Relaxed structures from a DFT study of these cases:
- an O vacancy with added NH near the interface of amorphous HfO2 on amorphous In2O3
- an O vacancy near the interface of amorphous HfO2 on amorphous In2O3

They can include metastable forms and reference structures, such as a clean host or a free molecule. Learned potentials proposed many of the starting structures, and made any amorphous part.

A periodic cell (HHf40In52NO157, charge +1, net moment 1 μB), relaxed in r2SCAN:
251
Lattice="11 0 0 0 11 0 0 0 26.2338" pbc="T T T"
Hf 7.722 8.145 0.192
Hf 5.595 5.476 0.297
O 9.527 7.173 0.27
O 5.833 9.484 0.259
O 10.958 4.585 0.394
In 1.803 5.68 0.505
O 3.896 6.434 0.515
In 9.822 0.241 0.648
O 1.043 0.846 0.575
O 7.71 0.901 0.754
O 2.692 3.68 0.987
O 2.769 9.675 1.119
In 5.702 0.359 1.387
In 0.728 2.917 1.399
In 4.301 8.292 1.351
O 3.755 1.282 1.591
O 6.494 7.192 1.607
O 8.658 9.38 1.636
O 9.875 2.008 1.914
In 10.726 8.328 1.859
In 7.889 2.875 2.024
O 1.492 7.206 2.036
O 5.579 4.609 2.084
In 2.096 0.157 2.447
O 6.074 2.024 2.654
In 4.18 3.08 2.671
O 0.942 4.717 2.887
O 0.188 10.167 3.046
O 8.17 4.696 3.157
O 5.593 10.187 3.227
O 1.318 1.948 3.298
In 7.475 9.236 3.289
In 6.319 6.031 3.442
O 4.285 7.468 3.362
In 10.111 5.375 3.571
In 2.361 6.428 3.723
O 9.981 7.48 3.694
In 10.253 1.478 3.951
O 8.216 1.996 4.088
O 3.484 4.524 4.128
O 7.084 7.645 4.459
O 2.653 10.57 4.505
In 6.306 0.956 4.586
O 4.312 2.012 4.646
In 1.573 3.596 4.621
In 4.225 9.05 4.809
O 10.395 3.468 4.875
O 7.871 10.435 4.943
In 0.756 9.582 5.009
O 2.229 8.05 5.197
In 8.134 3.724 5.309
O 6.319 5.074 5.4
O 1.279 5.605 5.495
In 8.864 7.579 5.579
O 10.693 0.479 5.704
O 9.176 5.56 5.654
In 4.753 3.713 5.811
In 3.186 0.874 6.134
O 5.073 10.682 6.138
O 6.671 2.438 6.225
O 1.831 2.583 6.428
O 10.313 8.886 6.452
O 4.568 7.912 6.635
In 8.962 10.575 6.667
In 10.762 4.872 6.824
In 2.593 6.737 6.899
O 4.097 5.199 7.19
In 5.945 6.33 7.208
O 7.525 7.9 7.163
In 0.307 1.631 7.54
O 4.198 2.33 7.479
O 9.776 3.163 7.628
O 1.853 10.921 7.614
In 5.674 9.371 7.832
In 6.026 1.438 7.937
O 1.482 5.03 8.087
O 7.384 10.79 8.106
O 10.094 0.133 8.398
O 1.539 7.714 8.394
In 2.927 3.643 8.507
O 9.802 6.044 8.457
In 0.397 9.405 8.539
O 7.155 5.17 8.64
O 4.665 10.926 9.01
In 8.165 7.273 9.08
O 5.929 7.751 9.142
O 1.492 2.177 9.354
In 9.019 4.06 9.372
In 2.652 0.376 9.611
In 0.622 6.199 9.558
O 9.608 8.835 9.652
O 6.465 2.253 9.787
In 8.643 10.879 10.01
O 4.033 4.314 10.076
In 6.061 4.302 10.254
O 1.379 9.953 10.413
O 10.709 4.551 10.495
O 9.411 1.856 10.65
In 5.443 0.75 10.901
O 6.681 10.081 10.977
In 0.422 2.72 11.153
O 7.979 4.288 11.243
O 3.561 7.406 11.243
O 7.94 7.361 11.179
In 5.662 8.011 11.213
O 3.512 1.176 11.39
O 0.597 7.075 11.42
N 5.848 5.866 11.784
In 9.777 8.252 11.758
O 1.951 4.252 11.934
In 3.705 5.397 11.919
In 2.026 8.615 11.886
O 9.058 10.282 12.046
In 8.446 2.633 12.412
O 6.68 1.262 12.556
O 0.935 1.486 12.842
In 0.289 5.408 12.818
In 7.757 5.887 12.759
O 10.284 3.621 13
In 2.949 2.439 13.075
O 4.61 3.674 13.1
H 6.246 1.8 13.241
O 5.846 8.654 13.224
O 0.242 9.005 13.238
In 7.254 10.171 13.247
O 9.588 6.77 13.345
In 10.454 10.915 13.446
O 3.163 9.113 13.545
O 9.238 1.511 14.036
O 7.194 3.359 14.114
O 4.072 6.073 14.171
O 1.625 3.82 14.441
O 3.688 1.084 14.573
O 0.865 6.403 14.619
Hf 0.121 2.594 14.694
O 6.894 5.914 14.654
O 8.836 9.297 14.663
Hf 5.455 4.332 14.82
Hf 4.525 8.116 14.755
In 2.286 10.49 14.806
O 6.902 0.32 15.099
Hf 10.518 7.951 15.094
O 0.506 0.502 15.224
Hf 2.472 5.489 15.524
Hf 7.962 2.203 15.652
O 9.649 3.607 15.677
O 1.232 8.822 15.681
O 6.213 8.393 15.831
O 3.668 3.874 15.954
O 3.888 9.775 16.064
Hf 4.934 0.643 16.185
O 5.935 2.603 16.264
O 9.311 6.535 16.278
O 3.361 7.193 16.329
Hf 7.198 6.822 16.473
Hf 8.116 10.058 16.484
O 9.133 0.824 16.607
O 0.852 2.42 16.699
O 5.721 5.384 16.741
O 10.098 9.426 16.932
Hf 9.415 4.729 17.311
O 1.753 5.054 17.355
Hf 2.279 8.526 17.381
Hf 0.081 0.704 17.451
O 8.046 3.229 17.518
O 6.278 10.719 17.451
O 3.66 1.175 17.609
Hf 2.579 3.11 17.648
O 7.887 8.373 17.755
O 1.569 10.405 17.876
Hf 6.25 3.995 18.021
O 0.684 7.48 18.116
O 7.691 5.62 18.258
O 4.415 3.419 18.565
O 10.629 4.453 18.803
Hf 9.943 8.614 18.811
O 8.489 10.382 18.832
O 1.512 1.642 19
O 10.08 1.56 19.059
Hf 6.582 9.685 19.114
O 3.205 9.029 19.19
Hf 2.943 0.146 19.377
Hf 1.229 5.819 19.363
O 5.866 7.84 19.367
O 2.141 3.882 19.625
O 3.174 6.244 19.57
O 9.08 7.186 19.91
O 4.986 10.744 19.888
Hf 0.252 2.915 20.139
O 6.147 4.471 20.089
Hf 7.167 6.403 20.216
O 10.535 9.899 20.232
Hf 8.942 0.601 20.439
Hf 4.102 3.668 20.525
Hf 4.046 7.657 20.5
O 7.216 1.799 20.602
O 0.533 7.408 20.634
O 3.683 1.7 20.796
O 7.185 10.239 21.062
O 0.308 4.901 21.188
O 1.959 10.732 21.215
O 8.446 5.128 21.297
O 9.591 2.483 21.361
Hf 5.629 0.779 21.53
O 5.497 6.643 21.507
Hf 0.87 9.084 21.716
Hf 7.468 3.485 21.839
Hf 9.925 6.519 21.829
O 1.101 2.452 21.997
O 3.205 4.719 21.985
O 7.812 7.592 21.989
O 2.81 8.05 22.038
O 5.386 2.853 22.155
O 9.34 0.109 22.378
O 10.031 8.514 22.625
O 4.274 10.916 22.729
Hf 2.482 1.05 22.818
Hf 8.057 9.548 22.875
Hf 1.333 4.433 23.017
O 6.478 4.776 23.21
O 0.669 6.454 23.204
Hf 10.245 1.77 23.295
Hf 6.5 6.799 23.368
O 6.801 0.321 23.528
O 8.228 2.789 23.535
Hf 4.458 4.387 23.61
O 6.174 8.827 23.646
O 0.826 0.585 23.834
O 3.001 2.815 23.81
O 1.178 9.033 23.804
O 9.23 6.274 23.888
O 10.775 3.638 24.006
O 4.578 6.423 23.974
Hf 2.643 7.306 23.996
O 2.504 5.223 24.516
Hf 5.04 10.302 24.533
Hf 10.485 7.866 24.669
O 8.598 9.009 24.785
O 3.147 0.42 24.864
O 3.539 8.901 24.928
O 9.362 1.117 25.035
Hf 7.432 1.758 25.097
In 9.387 4.717 25.286
O 6.918 6.551 25.403
O 4.975 3.869 25.508
Hf 1.781 10.084 25.543
O 5.48 1.13 25.582
O 1.289 7.384 25.595
In 3.528 2.241 25.867
O 7.812 3.618 26.193
O 10.878 9.505 26.227

A periodic cell (HHf40In52NO157, charge +1, net moment 1 μB), relaxed in r2SCAN:
251
Lattice="11 0 0 0 11 0 0 0 26.2338" pbc="T T T"
O 10.872 9.512 -0.002
Hf 7.713 8.153 0.199
Hf 5.619 5.461 0.307
O 9.518 7.185 0.281
O 5.821 9.489 0.275
O 10.95 4.585 0.394
In 1.803 5.676 0.493
O 3.91 6.417 0.508
O 1.032 0.848 0.58
In 9.808 0.245 0.654
O 7.695 0.912 0.759
O 2.68 3.683 0.99
O 2.76 9.676 1.126
In 4.286 8.281 1.338
In 5.687 0.361 1.398
In 0.715 2.92 1.406
O 3.739 1.284 1.597
O 6.5 7.183 1.609
O 8.651 9.394 1.638
O 9.863 2.01 1.921
In 10.722 8.326 1.861
In 7.877 2.88 2.031
O 1.492 7.2 2.026
O 5.574 4.604 2.097
In 2.085 0.158 2.454
O 6.061 2.025 2.66
In 4.168 3.081 2.675
O 0.928 4.71 2.888
O 0.185 10.158 3.048
O 8.16 4.702 3.165
O 5.587 10.191 3.24
O 1.301 1.945 3.305
In 7.472 9.244 3.293
In 6.296 6.046 3.446
O 4.284 7.466 3.356
In 10.103 5.377 3.577
In 2.353 6.425 3.717
O 9.972 7.479 3.695
In 10.238 1.478 3.961
O 8.205 2.001 4.088
O 3.469 4.529 4.127
O 7.072 7.656 4.463
O 2.648 10.565 4.506
In 6.295 0.957 4.587
O 4.29 2.017 4.643
In 1.564 3.594 4.623
In 4.226 9.052 4.809
O 10.382 3.469 4.886
O 7.873 10.445 4.94
In 0.752 9.576 5.013
O 2.227 8.044 5.187
In 8.108 3.737 5.295
O 6.299 5.085 5.395
O 1.254 5.605 5.487
In 8.854 7.578 5.579
O 10.683 0.469 5.707
O 9.161 5.559 5.664
In 4.738 3.717 5.809
In 3.176 0.872 6.131
O 5.073 10.694 6.144
O 6.649 2.452 6.208
O 1.813 2.578 6.431
O 10.308 8.876 6.453
O 4.56 7.926 6.638
In 8.953 10.562 6.672
In 10.744 4.839 6.815
In 2.579 6.729 6.885
O 4.081 5.205 7.18
In 5.928 6.339 7.199
O 7.522 7.901 7.168
In 0.3 1.605 7.543
O 4.182 2.332 7.472
O 9.776 3.136 7.642
O 1.851 10.908 7.604
In 6.012 1.43 7.908
In 5.67 9.369 7.852
O 1.47 5.014 8.07
O 7.377 10.789 8.098
O 10.085 0.108 8.407
O 1.517 7.7 8.374
In 2.901 3.622 8.503
O 9.78 5.991 8.48
In 0.387 9.394 8.537
O 7.148 5.18 8.62
O 4.673 10.943 9.006
In 8.143 7.235 9.081
O 5.921 7.734 9.15
O 1.481 2.149 9.357
In 9.03 4.008 9.395
In 0.602 6.183 9.528
In 2.665 0.356 9.604
O 6.459 2.305 9.722
O 9.585 8.811 9.655
O 4.032 4.356 10.036
In 8.62 10.85 10.021
In 6.059 4.329 10.218
O 1.371 9.948 10.392
O 10.765 4.492 10.507
O 9.367 1.841 10.614
In 5.476 0.812 10.894
O 6.663 10.079 10.921
In 0.371 2.591 11.16
O 7.963 4.282 11.23
O 7.909 7.301 11.19
O 3.58 7.496 11.189
In 5.709 8.035 11.233
O 3.514 1.181 11.369
O 0.6 7.044 11.388
In 9.733 8.225 11.737
In 3.646 5.497 11.804
N 5.786 5.845 11.837
In 1.999 8.623 11.877
O 2.041 4.199 11.954
O 8.999 10.247 12.097
In 8.354 2.579 12.394
O 6.613 1.369 12.544
In 0.274 5.312 12.689
In 7.722 5.809 12.806
O 0.907 1.399 12.852
H 5.466 2.641 13.004
O 10.277 3.539 12.965
In 2.898 2.368 13.075
O 4.789 3.35 13.177
O 5.851 8.745 13.243
O 0.215 8.945 13.182
In 7.133 10.383 13.195
O 9.575 6.696 13.3
O 3.121 9.016 13.581
In 10.332 10.793 13.606
O 9.197 1.506 14.029
O 7.299 3.635 14.146
O 4.075 5.919 14.091
O 1.657 3.718 14.423
O 0.898 6.311 14.469
O 3.638 1.026 14.585
Hf 0.113 2.539 14.693
O 6.772 6.136 14.651
Hf 4.576 8.088 14.755
O 8.988 9.296 14.824
In 2.249 10.434 14.808
Hf 5.483 4.432 14.886
Hf 10.524 7.778 14.958
O 6.934 0.34 15.136
O 0.491 0.47 15.244
Hf 2.45 5.428 15.476
Hf 7.948 2.26 15.601
O 9.69 3.629 15.664
O 1.111 8.759 15.689
O 6.165 8.432 15.935
O 3.69 3.884 15.954
O 3.868 9.736 16.05
Hf 4.938 0.652 16.162
O 5.942 2.629 16.222
O 9.324 6.524 16.231
O 3.332 7.159 16.229
Hf 7.223 6.899 16.515
O 9.144 0.955 16.604
Hf 8.193 10.16 16.57
O 0.881 2.41 16.685
O 5.76 5.402 16.758
O 10.184 9.762 17.23
Hf 9.429 4.728 17.297
O 1.731 5.054 17.32
Hf 2.297 8.528 17.328
Hf 0.086 0.686 17.498
O 8.047 3.257 17.493
O 6.254 10.724 17.452
O 3.7 1.2 17.611
Hf 2.578 3.095 17.638
O 8.02 8.415 17.745
O 1.679 10.43 17.807
Hf 6.274 4.011 18.048
O 0.694 7.489 18.109
O 7.715 5.646 18.269
O 4.426 3.451 18.557
O 10.628 4.462 18.802
Hf 10.029 8.624 18.885
O 8.383 10.487 18.882
O 1.512 1.626 19.012
O 10.076 1.576 19.09
Hf 6.55 9.712 19.127
O 3.219 9.011 19.153
Hf 1.228 5.825 19.344
O 5.886 7.831 19.324
Hf 2.954 0.141 19.359
O 2.135 3.882 19.603
O 3.173 6.236 19.563
O 4.97 10.747 19.91
O 9.058 7.223 19.95
Hf 0.249 2.926 20.142
O 6.156 4.486 20.1
Hf 7.172 6.424 20.23
O 10.527 9.951 20.279
Hf 8.915 0.638 20.462
Hf 4.098 3.678 20.518
Hf 4.042 7.662 20.479
O 7.196 1.83 20.625
O 0.501 7.462 20.593
O 3.688 1.716 20.793
O 7.14 10.249 21.105
O 0.316 4.932 21.174
O 1.976 10.733 21.208
O 8.45 5.145 21.314
O 9.581 2.518 21.381
O 5.494 6.679 21.496
Hf 5.619 0.797 21.552
Hf 0.876 9.105 21.736
Hf 9.919 6.543 21.836
Hf 7.462 3.512 21.86
O 1.1 2.471 21.992
O 3.2 4.728 21.977
O 7.804 7.606 22.023
O 2.804 8.062 22.017
O 5.375 2.877 22.172
O 9.307 0.14 22.407
O 10.027 8.537 22.638
O 4.264 10.934 22.744
Hf 2.473 1.065 22.815
Hf 8.046 9.566 22.89
Hf 1.329 4.452 23.005
O 6.465 4.807 23.211
O 0.69 6.487 23.17
Hf 10.233 1.791 23.307
Hf 6.465 6.829 23.375
O 6.786 0.35 23.556
O 8.218 2.826 23.564
Hf 4.447 4.396 23.607
O 6.162 8.853 23.668
O 0.812 0.596 23.818
O 2.992 2.825 23.809
O 1.182 9.05 23.812
O 9.261 6.286 23.904
O 4.549 6.442 23.947
O 10.775 3.662 24.001
Hf 2.629 7.318 23.987
O 2.491 5.233 24.512
Hf 5.025 10.32 24.55
Hf 10.476 7.884 24.678
O 8.592 9.027 24.801
O 3.128 0.433 24.87
O 3.531 8.909 24.938
O 9.355 1.153 25.055
Hf 7.414 1.774 25.109
In 9.377 4.719 25.29
O 6.908 6.566 25.397
O 4.968 3.877 25.503
O 5.461 1.143 25.602
O 1.278 7.384 25.591
Hf 1.776 10.093 25.557
In 3.516 2.252 25.87
O 7.78 3.653 26.212

A periodic cell (HHf40In52NO157, charge +2), relaxed in r2SCAN:
251
Lattice="11 0 0 0 11 0 0 0 26.2338" pbc="T T T"
O 10.903 9.492 0.017
Hf 7.729 8.142 0.23
Hf 5.504 5.53 0.257
O 9.535 7.177 0.314
O 5.841 9.49 0.262
O 10.93 4.581 0.468
O 3.817 6.487 0.519
In 9.83 0.218 0.643
O 1.071 0.845 0.554
In 1.761 5.699 0.673
O 7.731 0.862 0.75
O 2.698 3.691 0.988
O 2.792 9.713 1.118
In 5.715 0.365 1.379
In 0.754 2.882 1.363
In 4.295 8.313 1.401
O 3.778 1.303 1.588
O 6.427 7.23 1.603
O 8.668 9.356 1.687
O 9.908 1.981 1.884
In 10.74 8.363 1.9
In 7.927 2.854 1.996
O 5.537 4.651 2.042
O 1.541 7.322 2.109
In 2.124 0.183 2.447
O 6.088 2.056 2.623
In 4.184 3.112 2.681
O 1.029 4.827 2.903
O 8.188 4.692 3.11
O 0.194 10.231 3.085
O 5.602 10.21 3.241
O 1.361 1.991 3.277
In 7.476 9.253 3.346
In 6.372 6.024 3.392
O 4.281 7.507 3.408
In 10.127 5.359 3.531
O 10.091 7.468 3.74
In 2.353 6.489 3.819
In 10.295 1.448 3.919
O 8.253 1.976 4.046
O 3.497 4.566 4.182
O 7.192 7.592 4.449
In 6.318 1.004 4.546
O 2.676 10.599 4.505
O 4.324 2.059 4.639
In 1.577 3.631 4.639
O 10.422 3.469 4.766
In 4.225 9.094 4.822
In 0.804 9.623 5.043
O 7.857 10.462 4.983
In 8.209 3.699 5.277
O 6.33 5.096 5.346
O 2.255 8.081 5.314
O 9.205 5.527 5.637
O 1.332 5.601 5.619
In 9.001 7.562 5.592
O 10.71 0.506 5.717
In 4.745 3.789 5.829
In 3.191 0.925 6.128
O 6.681 2.51 6.146
O 5.092 10.769 6.142
O 1.818 2.581 6.433
O 10.39 8.929 6.49
O 4.64 7.989 6.633
In 9.003 10.582 6.676
In 10.754 4.922 6.923
In 6.081 6.46 6.981
In 2.637 6.741 7.028
O 7.627 7.979 7.104
O 4.21 2.407 7.441
O 4.241 5.279 7.371
In 0.314 1.636 7.546
O 9.706 3.152 7.545
O 1.888 10.921 7.63
In 6.056 1.498 7.824
In 5.734 9.482 7.781
O 7.429 10.873 8.084
O 1.524 4.952 8.199
O 10.019 6.413 8.261
O 10.138 0.142 8.448
In 2.955 3.583 8.614
O 7.248 5.329 8.581
O 1.641 7.663 8.582
In 0.408 9.317 8.555
O 4.736 0.112 9.002
In 8.279 7.299 9.036
O 6.123 7.955 9.115
In 8.603 3.645 9.309
O 1.456 2.158 9.418
O 6.695 2.569 9.506
In 2.668 0.347 9.62
In 0.578 6.057 9.664
O 9.584 8.902 9.708
In 5.811 4.951 10.037
In 8.64 10.949 10.007
O 4.179 3.681 10.302
O 10.214 4.524 10.294
O 1.446 9.884 10.421
O 9.204 1.976 10.71
In 5.485 1.254 10.757
O 3.841 7.499 10.765
O 6.683 10.459 10.982
In 0.257 2.867 11.096
In 5.848 8.44 11.093
O 7.857 7.456 11.219
O 3.562 0.975 11.442
N 4.813 6.447 11.356
O 0.53 7.139 11.438
O 7.34 4.544 11.529
O 1.629 4.651 11.495
In 9.769 8.348 11.793
In 2.146 8.477 11.754
O 9.048 10.351 12.048
In 3.583 4.906 12.108
In 8.302 2.912 12.498
O 6.56 1.564 12.562
O 0.847 1.56 12.738
In 7.593 6.158 12.845
In 0.194 5.53 12.89
O 10.22 3.728 12.965
In 2.918 2.038 13.136
H 5.949 2.115 13.096
O 4.554 3.35 13.221
O 5.921 8.768 13.161
In 7.212 10.415 13.208
O 0.299 9.043 13.296
O 9.504 6.868 13.374
O 3.205 8.732 13.504
In 10.393 10.919 13.508
O 9.204 1.602 14
O 3.921 5.822 14.135
O 1.675 3.8 14.185
O 7.231 3.575 14.326
O 6.404 6.191 14.524
O 3.664 0.789 14.58
Hf 0.134 2.606 14.628
O 8.87 9.399 14.618
Hf 4.698 7.868 14.666
In 2.278 10.189 14.717
O 0.73 6.313 14.751
Hf 5.353 4.252 14.917
O 6.905 0.337 15.105
O 0.596 0.491 15.149
Hf 10.462 7.988 15.136
Hf 2.395 5.424 15.542
Hf 7.966 2.167 15.682
O 9.71 3.574 15.709
O 1.238 8.715 15.732
O 6.308 8.442 15.792
O 3.596 3.778 15.971
O 3.894 9.614 16.071
Hf 4.918 0.498 16.22
O 9.15 6.452 16.191
O 5.918 2.518 16.306
O 3.419 7.074 16.264
Hf 7.17 6.816 16.541
Hf 8.109 9.992 16.482
O 9.194 0.748 16.568
O 0.93 2.417 16.609
O 5.775 5.272 16.735
O 10.022 9.174 16.883
Hf 9.405 4.692 17.325
Hf 0.157 0.732 17.414
O 1.77 4.999 17.398
Hf 2.383 8.459 17.375
O 8.084 3.159 17.545
O 6.302 10.67 17.467
O 3.663 1.084 17.622
Hf 2.599 3.058 17.693
O 7.805 8.307 17.789
O 1.513 10.312 17.903
Hf 6.288 3.908 18.07
O 0.742 7.423 18.121
O 7.685 5.565 18.29
O 4.439 3.363 18.577
O 10.64 4.418 18.798
O 8.544 10.307 18.804
Hf 10.035 8.562 18.872
O 10.115 1.518 19.031
O 1.528 1.611 18.958
Hf 6.614 9.625 19.137
O 3.228 8.983 19.201
Hf 2.951 0.081 19.402
Hf 1.252 5.784 19.382
O 5.859 7.795 19.408
O 3.191 6.225 19.578
O 2.162 3.837 19.654
O 9.088 7.167 19.908
O 5.003 10.685 19.9
Hf 0.263 2.886 20.145
O 6.156 4.428 20.113
Hf 7.171 6.368 20.258
O 10.551 9.878 20.282
Hf 8.979 0.546 20.421
Hf 4.121 3.608 20.548
O 7.237 1.753 20.58
O 0.52 7.407 20.626
Hf 4.056 7.615 20.555
O 3.685 1.644 20.801
O 7.23 10.192 21.051
O 0.323 4.877 21.186
O 1.973 10.682 21.225
O 9.612 2.44 21.341
O 8.47 5.088 21.299
Hf 5.662 0.725 21.541
O 5.508 6.61 21.559
Hf 7.49 3.437 21.834
Hf 0.889 9.046 21.772
Hf 9.935 6.49 21.852
O 1.115 2.416 21.995
O 3.238 4.691 21.978
O 7.837 7.548 22
O 2.808 7.992 22.089
O 5.409 2.796 22.154
O 9.352 0.083 22.375
O 10.041 8.485 22.656
O 4.289 10.868 22.724
Hf 2.518 1.024 22.819
Hf 8.077 9.52 22.891
Hf 1.356 4.407 23.025
O 6.504 4.734 23.203
O 0.662 6.415 23.212
Hf 10.269 1.731 23.289
Hf 6.562 6.752 23.418
O 6.814 0.278 23.501
O 8.261 2.739 23.516
Hf 4.478 4.363 23.613
O 6.193 8.785 23.652
O 0.855 0.533 23.822
O 3.021 2.791 23.803
O 9.212 6.246 23.907
O 1.183 8.976 23.858
O 10.806 3.598 24.027
O 4.644 6.378 24.085
Hf 2.655 7.26 24.073
O 2.54 5.189 24.487
Hf 5.059 10.267 24.542
Hf 10.486 7.835 24.71
O 8.602 8.986 24.809
O 3.177 0.416 24.858
O 3.543 8.889 24.949
O 9.385 1.061 25.017
Hf 7.46 1.725 25.091
In 9.412 4.68 25.293
O 6.958 6.518 25.449
O 4.989 3.856 25.514
Hf 1.797 10.104 25.543
O 5.508 1.113 25.562
O 1.263 7.289 25.627
In 3.557 2.24 25.868
O 7.873 3.538 26.164

A periodic cell (HHf40In52NO157, charge +2), relaxed in r2SCAN:
251
Lattice="11 0 0 0 11 0 0 0 26.2338" pbc="T T T"
O 10.902 9.497 0.017
Hf 7.726 8.148 0.235
Hf 5.49 5.543 0.255
O 9.532 7.188 0.324
O 5.837 9.499 0.263
O 10.919 4.584 0.469
O 3.802 6.5 0.518
In 9.824 0.221 0.646
O 1.065 0.851 0.551
O 7.724 0.866 0.75
In 1.747 5.708 0.698
O 2.688 3.7 0.986
O 2.79 9.728 1.117
In 5.707 0.375 1.379
In 0.746 2.883 1.354
In 4.287 8.322 1.407
O 3.771 1.315 1.587
O 6.412 7.243 1.602
O 8.662 9.367 1.69
O 9.899 1.986 1.883
In 10.733 8.377 1.907
In 7.92 2.865 1.995
O 5.523 4.667 2.04
O 1.542 7.347 2.115
In 2.118 0.193 2.448
O 6.08 2.068 2.62
In 4.175 3.125 2.68
O 1.022 4.851 2.898
O 8.173 4.707 3.108
O 0.188 10.244 3.086
O 5.59 10.223 3.243
O 1.352 2.005 3.272
In 7.467 9.27 3.349
In 6.352 6.042 3.394
O 4.276 7.52 3.417
In 10.114 5.372 3.525
O 10.086 7.479 3.744
In 2.343 6.508 3.828
In 10.285 1.464 3.92
O 8.243 1.993 4.045
O 3.486 4.584 4.179
O 7.188 7.606 4.448
In 6.305 1.021 4.546
O 2.667 10.614 4.507
O 4.31 2.079 4.639
In 1.569 3.646 4.633
O 10.414 3.487 4.756
In 4.217 9.113 4.83
In 0.794 9.639 5.048
O 7.845 10.484 4.979
In 8.191 3.718 5.271
O 2.246 8.097 5.322
O 6.314 5.122 5.35
O 9.193 5.538 5.633
O 1.325 5.614 5.62
In 8.991 7.572 5.598
O 10.694 0.516 5.716
In 4.729 3.813 5.831
In 3.178 0.944 6.129
O 6.662 2.533 6.138
O 5.081 10.792 6.149
O 1.797 2.593 6.427
O 10.38 8.94 6.491
O 4.629 8.017 6.644
In 8.986 10.589 6.675
In 10.743 4.927 6.915
In 6.067 6.485 6.99
In 2.624 6.756 7.035
O 7.619 8.004 7.109
O 4.189 2.435 7.442
O 4.228 5.302 7.377
In 0.299 1.642 7.544
O 9.694 3.16 7.537
O 1.876 10.936 7.628
In 6.036 1.52 7.816
In 5.72 9.505 7.803
O 7.414 10.9 8.079
O 1.504 4.963 8.201
O 9.996 6.421 8.249
O 10.126 0.141 8.446
In 2.93 3.593 8.624
O 7.237 5.351 8.58
O 1.617 7.672 8.584
In 0.39 9.327 8.562
O 4.715 0.145 8.997
In 8.262 7.309 9.043
O 6.108 7.959 9.122
In 8.585 3.65 9.295
O 1.43 2.17 9.42
O 6.658 2.627 9.481
In 2.651 0.363 9.622
In 0.544 6.067 9.656
O 9.564 8.907 9.727
In 5.801 4.961 10.033
In 8.629 10.945 10.007
O 4.145 3.724 10.322
O 10.186 4.532 10.299
O 1.438 9.892 10.418
O 9.175 1.975 10.686
In 5.499 1.252 10.755
O 3.806 7.495 10.757
O 6.659 10.433 10.915
In 0.208 2.854 11.098
In 5.846 8.423 11.115
O 7.837 7.428 11.241
O 3.545 1.023 11.429
N 4.796 6.465 11.36
O 0.484 7.141 11.432
O 7.293 4.538 11.548
O 1.598 4.646 11.501
In 9.72 8.354 11.82
In 2.11 8.471 11.753
In 3.548 4.929 12.086
O 8.987 10.355 12.073
O 6.49 1.621 12.545
In 8.219 2.864 12.492
O 0.788 1.527 12.727
H 5.392 2.638 12.932
In 0.141 5.522 12.865
In 7.597 6.114 12.876
O 10.178 3.711 12.962
In 2.854 2 13.136
In 7.092 10.59 13.132
O 4.629 3.276 13.216
O 5.89 8.86 13.173
O 0.29 9.034 13.293
O 9.485 6.861 13.398
O 3.186 8.699 13.499
In 10.328 10.882 13.551
O 9.176 1.602 14.009
O 1.714 3.716 14.15
O 3.932 5.724 14.104
O 7.244 3.656 14.367
O 6.379 6.243 14.546
O 3.639 0.775 14.578
Hf 0.114 2.586 14.616
O 0.728 6.268 14.728
Hf 4.725 7.902 14.664
O 8.917 9.373 14.662
In 2.262 10.165 14.703
Hf 5.378 4.294 14.985
O 6.91 0.345 15.12
O 0.582 0.474 15.146
Hf 10.459 7.974 15.158
Hf 2.393 5.402 15.521
Hf 7.958 2.181 15.68
O 9.722 3.579 15.711
O 1.244 8.685 15.729
O 6.318 8.462 15.814
O 3.606 3.762 15.965
O 3.906 9.597 16.047
Hf 4.924 0.498 16.208
O 9.157 6.463 16.206
O 3.426 7.05 16.219
O 5.924 2.527 16.318
Hf 8.123 10.002 16.482
O 9.194 0.764 16.568
O 0.934 2.398 16.6
Hf 7.18 6.836 16.564
O 5.787 5.278 16.767
O 10.056 9.216 16.918
Hf 9.413 4.69 17.326
Hf 0.159 0.71 17.408
O 1.779 4.987 17.383
Hf 2.399 8.44 17.365
O 6.294 10.668 17.469
O 3.678 1.08 17.619
O 8.096 3.158 17.553
Hf 2.603 3.042 17.687
O 7.833 8.315 17.795
O 1.545 10.301 17.883
Hf 6.307 3.901 18.099
O 0.752 7.414 18.114
O 7.696 5.566 18.302
O 4.445 3.367 18.575
O 10.65 4.413 18.794
O 8.539 10.319 18.811
Hf 10.05 8.564 18.884
O 10.125 1.511 19.03
O 1.535 1.597 18.953
Hf 6.617 9.628 19.137
O 3.244 8.973 19.188
Hf 2.959 0.071 19.395
Hf 1.258 5.779 19.377
O 5.868 7.789 19.398
O 2.165 3.829 19.646
O 3.196 6.226 19.569
O 9.088 7.173 19.918
O 5.005 10.678 19.907
Hf 0.269 2.878 20.14
O 6.16 4.428 20.127
Hf 7.177 6.373 20.269
O 10.56 9.886 20.285
Hf 8.98 0.55 20.421
Hf 4.122 3.6 20.547
O 7.237 1.758 20.577
O 0.521 7.413 20.616
Hf 4.06 7.613 20.553
O 3.689 1.639 20.8
O 7.229 10.193 21.056
O 0.331 4.878 21.178
O 1.985 10.673 21.221
O 9.616 2.442 21.34
O 8.478 5.088 21.303
Hf 5.667 0.724 21.546
O 5.511 6.62 21.562
Hf 7.492 3.439 21.837
Hf 0.895 9.044 21.776
Hf 9.941 6.492 21.853
O 1.12 2.414 21.989
O 3.244 4.692 21.969
O 7.84 7.548 22.007
O 2.811 7.988 22.088
O 5.412 2.794 22.158
O 9.351 0.085 22.376
O 10.043 8.486 22.658
O 4.291 10.869 22.726
Hf 2.522 1.024 22.815
Hf 8.079 9.523 22.893
Hf 1.361 4.408 23.018
O 6.506 4.739 23.201
O 0.666 6.417 23.203
Hf 10.271 1.731 23.288
Hf 6.564 6.757 23.427
O 6.815 0.282 23.502
O 8.266 2.744 23.52
Hf 4.479 4.366 23.61
O 6.193 8.789 23.655
O 0.856 0.529 23.815
O 3.022 2.792 23.796
O 9.216 6.248 23.912
O 1.185 8.973 23.863
O 10.813 3.598 24.024
O 4.648 6.38 24.094
Hf 2.654 7.259 24.079
O 2.546 5.189 24.474
Hf 5.056 10.269 24.546
Hf 10.484 7.837 24.716
O 8.599 8.988 24.812
O 3.175 0.423 24.856
O 9.386 1.062 25.017
O 3.539 8.894 24.952
Hf 7.459 1.726 25.092
In 9.41 4.672 25.285
O 4.986 3.864 25.513
O 6.959 6.521 25.455
Hf 1.795 10.113 25.542
O 5.504 1.12 25.56
O 1.255 7.277 25.627
In 3.554 2.249 25.866
O 7.872 3.538 26.162
